Relaxed structures from a DFT study of the reaction H* + H* → H2(g) (recombinative desorption) at the two atoms of one dimer (Si-H and Si-H) on otherwise clean Si(001)-2×1, strained by +3.0% in its plane

They can include metastable forms and reference structures, such as a clean host or a free molecule. Learned potentials proposed many of the starting structures, and made any amorphous part.

A slab (H34Si112), relaxed in r2SCAN+rVV10 with the first 64 atoms held:
146
Lattice="15.836 0 0 0 15.836 0 0 0 22.5" pbc="T T F"
H 1.98 0.826 6
H 5.939 0.826 6
H 9.898 0.826 6
H 13.857 0.826 6
H 1.98 3.134 6
H 5.939 3.134 6
H 9.898 3.134 6
H 13.857 3.134 6
H 1.98 4.785 6
H 5.939 4.785 6
H 9.898 4.785 6
H 13.857 4.785 6
H 1.98 7.093 6
H 5.939 7.093 6
H 9.898 7.093 6
H 13.857 7.093 6
H 1.98 8.743 6
H 5.939 8.743 6
H 9.898 8.743 6
H 13.857 8.743 6
H 1.98 11.052 6
H 5.939 11.052 6
H 9.898 11.052 6
H 13.857 11.052 6
H 1.98 12.703 6
H 5.939 12.703 6
H 9.898 12.703 6
H 13.857 12.703 6
H 1.98 15.011 6
H 5.939 15.011 6
H 9.898 15.011 6
H 13.857 15.011 6
Si 1.98 1.98 6.943
Si 5.939 1.98 6.943
Si 9.898 1.98 6.943
Si 13.857 1.98 6.943
Si 1.98 5.939 6.943
Si 5.939 5.939 6.943
Si 9.898 5.939 6.943
Si 13.857 5.939 6.943
Si 1.98 9.898 6.943
Si 5.939 9.898 6.943
Si 9.898 9.898 6.943
Si 13.857 9.898 6.943
Si 1.98 13.857 6.943
Si 5.939 13.857 6.943
Si 9.898 13.857 6.943
Si 13.857 13.857 6.943
Si 0 1.98 8.273
Si 3.959 1.98 8.273
Si 7.918 1.98 8.273
Si 11.877 1.98 8.273
Si 0 5.939 8.273
Si 3.959 5.939 8.273
Si 7.918 5.939 8.273
Si 11.877 5.939 8.273
Si 0 9.898 8.273
Si 3.959 9.898 8.273
Si 7.918 9.898 8.273
Si 11.877 9.898 8.273
Si 0 13.857 8.273
Si 3.959 13.857 8.273
Si 7.918 13.857 8.273
Si 11.877 13.857 8.273
Si 4.018 0 9.595
Si 7.904 0 9.602
Si 11.937 0 9.598
Si 15.822 0 9.603
Si 3.975 3.959 9.603
Si 7.865 3.961 9.604
Si 11.89 3.959 9.604
Si 15.779 3.958 9.595
Si 4.016 7.918 9.595
Si 7.895 7.918 9.596
Si 11.933 7.918 9.595
Si 15.823 7.918 9.601
Si 3.976 11.877 9.603
Si 7.865 11.875 9.604
Si 11.89 11.877 9.604
Si 15.778 11.878 9.595
Si 2.014 0 10.821
Si 9.93 0 10.821
Si 1.947 3.958 10.821
Si 9.871 3.967 10.84
Si 2.012 7.918 10.822
Si 9.92 7.918 10.811
Si 1.947 11.878 10.821
Si 9.871 11.869 10.84
Si 5.963 0 11.032
Si 13.882 0 11.037
Si 5.914 3.962 11.038
Si 13.833 3.954 11.028
Si 5.958 7.918 11.031
Si 13.881 7.918 11.029
Si 5.914 11.874 11.038
Si 13.833 11.882 11.028
Si 1.979 1.979 12.107
Si 9.899 1.976 12.114
Si 1.979 5.938 12.105
Si 9.874 5.952 12.105
Si 1.978 9.899 12.106
Si 9.874 9.884 12.106
Si 1.978 13.857 12.106
Si 9.899 13.86 12.113
Si 5.932 1.977 12.419
Si 13.856 1.979 12.424
Si 5.942 5.943 12.422
Si 13.865 5.934 12.408
Si 5.942 9.894 12.422
Si 13.865 9.902 12.408
Si 5.932 13.859 12.418
Si 13.856 13.857 12.425
Si 3.828 1.88 13.625
Si 11.75 1.874 13.632
Si 0.128 2.077 13.625
Si 8.037 2.066 13.622
Si 0.129 5.836 13.622
Si 8.053 5.912 13.617
Si 3.832 6.036 13.619
Si 11.753 5.985 13.593
Si 3.832 9.801 13.619
Si 8.053 9.924 13.617
Si 11.753 9.851 13.593
Si 0.129 10.001 13.623
Si 0.129 13.758 13.625
Si 8.037 13.771 13.621
Si 3.828 13.957 13.624
Si 11.749 13.962 13.631
Si 1.008 -0.001 14.335
Si 8.926 0.001 14.344
Si 10.845 3.939 14.325
Si 2.95 3.959 14.333
Si 1.001 7.919 14.329
Si 2.946 11.877 14.33
Si 10.845 11.897 14.325
Si 8.636 7.918 14.775
Si 11.051 7.918 14.8
Si 8.628 3.982 14.909
Si 8.628 11.855 14.909
Si 3.233 0 14.984
Si 11.153 0 14.989
Si 0.725 3.958 14.982
Si 3.225 7.918 14.966
Si 0.723 11.879 14.987
H 8.163 7.917 16.191
H 11.579 7.918 16.194

A slab (H34Si112), relaxed in r2SCAN+rVV10 with the first 64 atoms held:
146
Lattice="15.836 0 0 0 15.836 0 0 0 27.5" pbc="T T F"
H 1.98 0.826 6
H 5.939 0.826 6
H 9.898 0.826 6
H 13.857 0.826 6
H 1.98 3.134 6
H 5.939 3.134 6
H 9.898 3.134 6
H 13.857 3.134 6
H 1.98 4.785 6
H 5.939 4.785 6
H 9.898 4.785 6
H 13.857 4.785 6
H 1.98 7.093 6
H 5.939 7.093 6
H 9.898 7.093 6
H 13.857 7.093 6
H 1.98 8.743 6
H 5.939 8.743 6
H 9.898 8.743 6
H 13.857 8.743 6
H 1.98 11.052 6
H 5.939 11.052 6
H 9.898 11.052 6
H 13.857 11.052 6
H 1.98 12.703 6
H 5.939 12.703 6
H 9.898 12.703 6
H 13.857 12.703 6
H 1.98 15.011 6
H 5.939 15.011 6
H 9.898 15.011 6
H 13.857 15.011 6
Si 1.98 1.98 6.942
Si 5.939 1.98 6.942
Si 9.898 1.98 6.942
Si 13.857 1.98 6.942
Si 1.98 5.939 6.942
Si 5.939 5.939 6.942
Si 9.898 5.939 6.942
Si 13.857 5.939 6.942
Si 1.98 9.898 6.942
Si 5.939 9.898 6.942
Si 9.898 9.898 6.942
Si 13.857 9.898 6.942
Si 1.98 13.857 6.942
Si 5.939 13.857 6.942
Si 9.898 13.857 6.942
Si 13.857 13.857 6.942
Si 0 1.98 8.273
Si 3.959 1.98 8.273
Si 7.918 1.98 8.273
Si 11.877 1.98 8.273
Si 0 5.939 8.273
Si 3.959 5.939 8.273
Si 7.918 5.939 8.273
Si 11.877 5.939 8.273
Si 0 9.898 8.273
Si 3.959 9.898 8.273
Si 7.918 9.898 8.273
Si 11.877 9.898 8.273
Si 0 13.857 8.273
Si 3.959 13.857 8.273
Si 7.918 13.857 8.273
Si 11.877 13.857 8.273
Si 4.019 0 9.595
Si 7.905 0 9.602
Si 11.937 0 9.597
Si 15.823 0 9.603
Si 3.974 3.959 9.603
Si 7.864 3.961 9.604
Si 11.89 3.959 9.605
Si 15.779 3.957 9.595
Si 4.016 7.918 9.595
Si 7.895 7.918 9.596
Si 11.933 7.918 9.595
Si 15.824 7.918 9.601
Si 3.974 11.877 9.603
Si 7.864 11.875 9.604
Si 11.89 11.877 9.604
Si 15.778 11.879 9.594
Si 2.015 0 10.822
Si 9.931 0 10.821
Si 1.946 3.957 10.821
Si 9.871 3.968 10.84
Si 2.013 7.918 10.822
Si 9.92 7.918 10.81
Si 1.946 11.878 10.821
Si 9.871 11.868 10.839
Si 5.963 0 11.032
Si 13.883 0 11.037
Si 5.913 3.962 11.038
Si 13.833 3.954 11.029
Si 5.957 7.919 11.031
Si 13.882 7.919 11.029
Si 5.913 11.874 11.038
Si 13.833 11.882 11.029
Si 1.979 1.979 12.106
Si 9.9 1.976 12.113
Si 1.978 5.937 12.105
Si 9.873 5.953 12.105
Si 1.978 9.898 12.105
Si 9.873 9.883 12.105
Si 1.979 13.857 12.105
Si 9.9 13.859 12.112
Si 5.931 1.977 12.419
Si 13.857 1.98 12.425
Si 5.941 5.943 12.423
Si 13.866 5.934 12.408
Si 5.941 9.893 12.422
Si 13.866 9.903 12.408
Si 5.931 13.859 12.419
Si 13.858 13.857 12.425
Si 3.827 1.878 13.627
Si 11.75 1.873 13.632
Si 0.13 2.078 13.626
Si 8.037 2.067 13.621
Si 0.13 5.834 13.623
Si 8.053 5.912 13.617
Si 3.83 6.038 13.62
Si 11.753 5.987 13.592
Si 3.83 9.799 13.621
Si 8.052 9.924 13.618
Si 11.752 9.85 13.592
Si 0.13 10.002 13.624
Si 0.13 13.757 13.626
Si 8.038 13.769 13.62
Si 3.826 13.958 13.626
Si 11.75 13.963 13.631
Si 1.01 0 14.336
Si 8.929 0 14.34
Si 10.844 3.94 14.322
Si 2.95 3.959 14.333
Si 1.003 7.918 14.33
Si 2.949 11.878 14.333
Si 10.844 11.897 14.323
Si 8.634 7.918 14.776
Si 11.05 7.919 14.799
Si 8.628 3.982 14.911
Si 8.627 11.855 14.912
Si 3.235 0 14.992
Si 11.155 0 14.993
Si 0.726 3.957 14.987
Si 3.224 7.919 14.972
Si 0.725 11.879 14.988
H 8.159 7.918 16.191
H 11.581 7.919 16.192

A slab (H32Si112), relaxed in r2SCAN+rVV10 with the first 64 atoms held:
144
Lattice="15.836 0 0 0 15.836 0 0 0 27.5" pbc="T T F"
H 1.98 0.826 6
H 5.939 0.826 6
H 9.898 0.826 6
H 13.857 0.826 6
H 1.98 3.134 6
H 5.939 3.134 6
H 9.898 3.134 6
H 13.857 3.134 6
H 1.98 4.785 6
H 5.939 4.785 6
H 9.898 4.785 6
H 13.857 4.785 6
H 1.98 7.093 6
H 5.939 7.093 6
H 9.898 7.093 6
H 13.857 7.093 6
H 1.98 8.743 6
H 5.939 8.743 6
H 9.898 8.743 6
H 13.857 8.743 6
H 1.98 11.052 6
H 5.939 11.052 6
H 9.898 11.052 6
H 13.857 11.052 6
H 1.98 12.703 6
H 5.939 12.703 6
H 9.898 12.703 6
H 13.857 12.703 6
H 1.98 15.011 6
H 5.939 15.011 6
H 9.898 15.011 6
H 13.857 15.011 6
Si 1.98 1.98 6.942
Si 5.939 1.98 6.942
Si 9.898 1.98 6.942
Si 13.857 1.98 6.942
Si 1.98 5.939 6.942
Si 5.939 5.939 6.942
Si 9.898 5.939 6.942
Si 13.857 5.939 6.942
Si 1.98 9.898 6.942
Si 5.939 9.898 6.942
Si 9.898 9.898 6.942
Si 13.857 9.898 6.942
Si 1.98 13.857 6.942
Si 5.939 13.857 6.942
Si 9.898 13.857 6.942
Si 13.857 13.857 6.942
Si 0 1.98 8.273
Si 3.959 1.98 8.273
Si 7.918 1.98 8.273
Si 11.877 1.98 8.273
Si 0 5.939 8.273
Si 3.959 5.939 8.273
Si 7.918 5.939 8.273
Si 11.877 5.939 8.273
Si 0 9.898 8.273
Si 3.959 9.898 8.273
Si 7.918 9.898 8.273
Si 11.877 9.898 8.273
Si 0 13.857 8.273
Si 3.959 13.857 8.273
Si 7.918 13.857 8.273
Si 11.877 13.857 8.273
Si 4.021 0 9.597
Si 7.905 0 9.602
Si 11.939 0 9.597
Si 15.823 0 9.602
Si 3.972 3.959 9.602
Si 7.856 3.959 9.597
Si 11.89 3.959 9.603
Si 15.774 3.959 9.597
Si 4.021 7.918 9.597
Si 7.905 7.918 9.602
Si 11.939 7.918 9.597
Si 15.823 7.918 9.602
Si 3.972 11.877 9.602
Si 7.856 11.877 9.597
Si 11.89 11.877 9.602
Si 15.774 11.877 9.597
Si 2.015 -0.001 10.821
Si 9.933 0.001 10.821
Si 1.945 3.958 10.821
Si 9.862 3.959 10.821
Si 2.014 7.919 10.821
Si 9.933 7.917 10.821
Si 1.944 11.877 10.821
Si 9.863 11.876 10.821
Si 5.967 0 11.036
Si 13.885 0 11.036
Si 5.91 3.959 11.036
Si 13.829 3.959 11.035
Si 5.966 7.918 11.036
Si 13.885 7.918 11.036
Si 5.911 11.877 11.035
Si 13.828 11.877 11.036
Si 1.98 1.979 12.105
Si 9.896 1.98 12.106
Si 1.98 5.939 12.104
Si 9.897 5.939 12.105
Si 1.978 9.898 12.106
Si 9.898 9.897 12.105
Si 1.979 13.857 12.105
Si 9.898 13.856 12.104
Si 5.938 1.98 12.423
Si 13.857 1.98 12.422
Si 5.938 5.939 12.423
Si 13.857 5.938 12.423
Si 5.938 9.898 12.422
Si 13.857 9.898 12.423
Si 5.939 13.856 12.423
Si 13.857 13.857 12.423
Si 3.83 1.879 13.625
Si 11.748 1.881 13.623
Si 0.13 2.078 13.623
Si 8.047 2.08 13.625
Si 0.13 5.838 13.622
Si 8.047 5.838 13.624
Si 3.829 6.038 13.623
Si 11.748 6.039 13.624
Si 3.829 9.799 13.623
Si 11.748 9.796 13.625
Si 0.129 9.999 13.625
Si 8.048 9.996 13.623
Si 0.129 13.756 13.625
Si 8.048 13.756 13.622
Si 3.83 13.956 13.624
Si 11.747 13.956 13.622
Si 8.928 0.001 14.329
Si 2.948 3.958 14.329
Si 10.865 3.96 14.33
Si 1.01 7.92 14.33
Si 8.929 7.917 14.33
Si 2.947 11.878 14.33
Si 10.866 11.876 14.329
Si 1.011 15.834 14.331
Si 3.234 -0.001 14.985
Si 11.15 0.001 14.98
Si 0.727 3.958 14.981
Si 8.642 3.959 14.986
Si 3.231 7.919 14.98
Si 11.152 7.917 14.986
Si 0.724 11.877 14.988
Si 8.645 11.876 14.981

A slab (H32Si112), relaxed in r2SCAN+rVV10 with the first 64 atoms held:
144
Lattice="15.836 0 0 0 15.836 0 0 0 27.5" pbc="T T F"
H 1.98 0.826 6
H 5.939 0.826 6
H 9.898 0.826 6
H 13.857 0.826 6
H 1.98 3.134 6
H 5.939 3.134 6
H 9.898 3.134 6
H 13.857 3.134 6
H 1.98 4.785 6
H 5.939 4.785 6
H 9.898 4.785 6
H 13.857 4.785 6
H 1.98 7.093 6
H 5.939 7.093 6
H 9.898 7.093 6
H 13.857 7.093 6
H 1.98 8.743 6
H 5.939 8.743 6
H 9.898 8.743 6
H 13.857 8.743 6
H 1.98 11.052 6
H 5.939 11.052 6
H 9.898 11.052 6
H 13.857 11.052 6
H 1.98 12.703 6
H 5.939 12.703 6
H 9.898 12.703 6
H 13.857 12.703 6
H 1.98 15.011 6
H 5.939 15.011 6
H 9.898 15.011 6
H 13.857 15.011 6
Si 1.98 1.98 6.942
Si 5.939 1.98 6.942
Si 9.898 1.98 6.942
Si 13.857 1.98 6.942
Si 1.98 5.939 6.942
Si 5.939 5.939 6.942
Si 9.898 5.939 6.942
Si 13.857 5.939 6.942
Si 1.98 9.898 6.942
Si 5.939 9.898 6.942
Si 9.898 9.898 6.942
Si 13.857 9.898 6.942
Si 1.98 13.857 6.942
Si 5.939 13.857 6.942
Si 9.898 13.857 6.942
Si 13.857 13.857 6.942
Si 0 1.98 8.273
Si 3.959 1.98 8.273
Si 7.918 1.98 8.273
Si 11.877 1.98 8.273
Si 0 5.939 8.273
Si 3.959 5.939 8.273
Si 7.918 5.939 8.273
Si 11.877 5.939 8.273
Si 0 9.898 8.273
Si 3.959 9.898 8.273
Si 7.918 9.898 8.273
Si 11.877 9.898 8.273
Si 0 13.857 8.273
Si 3.959 13.857 8.273
Si 7.918 13.857 8.273
Si 11.877 13.857 8.273
Si 3.972 0 9.602
Si 7.857 0 9.597
Si 11.89 0 9.603
Si 15.775 0 9.597
Si 4.02 3.959 9.597
Si 7.905 3.959 9.603
Si 11.938 3.959 9.598
Si 15.823 3.959 9.602
Si 3.972 7.918 9.602
Si 7.857 7.918 9.597
Si 11.89 7.918 9.602
Si 15.775 7.918 9.597
Si 4.02 11.877 9.597
Si 7.905 11.877 9.603
Si 11.938 11.877 9.597
Si 15.823 11.877 9.602
Si 1.945 0 10.821
Si 9.863 0 10.822
Si 2.014 3.959 10.822
Si 9.932 3.958 10.822
Si 1.945 7.918 10.822
Si 9.863 7.918 10.821
Si 2.014 11.877 10.822
Si 9.932 11.878 10.822
Si 5.911 0 11.035
Si 13.829 0 11.035
Si 5.966 3.959 11.035
Si 13.884 3.959 11.035
Si 5.911 7.918 11.035
Si 13.829 7.918 11.035
Si 5.966 11.877 11.035
Si 13.884 11.877 11.035
Si 1.979 1.979 12.106
Si 9.897 1.979 12.107
Si 1.98 5.939 12.107
Si 9.898 5.939 12.107
Si 1.98 9.898 12.106
Si 9.898 9.897 12.106
Si 1.98 13.857 12.107
Si 9.897 13.857 12.108
Si 5.938 1.979 12.422
Si 13.857 1.979 12.422
Si 5.938 5.939 12.422
Si 13.857 5.939 12.422
Si 5.938 9.898 12.422
Si 13.857 9.898 12.422
Si 5.938 13.856 12.422
Si 13.857 13.857 12.422
Si 0.129 1.88 13.624
Si 8.045 1.883 13.623
Si 3.83 2.077 13.623
Si 11.749 2.077 13.623
Si 3.83 5.841 13.624
Si 11.749 5.841 13.624
Si 0.129 6.036 13.624
Si 8.046 6.036 13.624
Si 0.129 9.8 13.623
Si 8.046 9.799 13.623
Si 3.83 9.997 13.624
Si 11.749 9.995 13.623
Si 3.83 13.759 13.625
Si 11.75 13.759 13.624
Si 0.129 13.955 13.625
Si 8.045 13.953 13.624
Si 2.949 0 14.335
Si 10.87 0 14.337
Si 1.009 3.958 14.334
Si 8.926 3.959 14.336
Si 2.95 7.919 14.334
Si 10.868 7.918 14.336
Si 1.01 11.878 14.335
Si 8.926 11.877 14.336
Si 0.724 0 14.982
Si 8.645 0 14.973
Si 3.233 3.959 14.978
Si 11.152 3.959 14.977
Si 0.726 7.918 14.977
Si 8.642 7.918 14.979
Si 3.235 11.877 14.981
Si 11.152 11.877 14.977
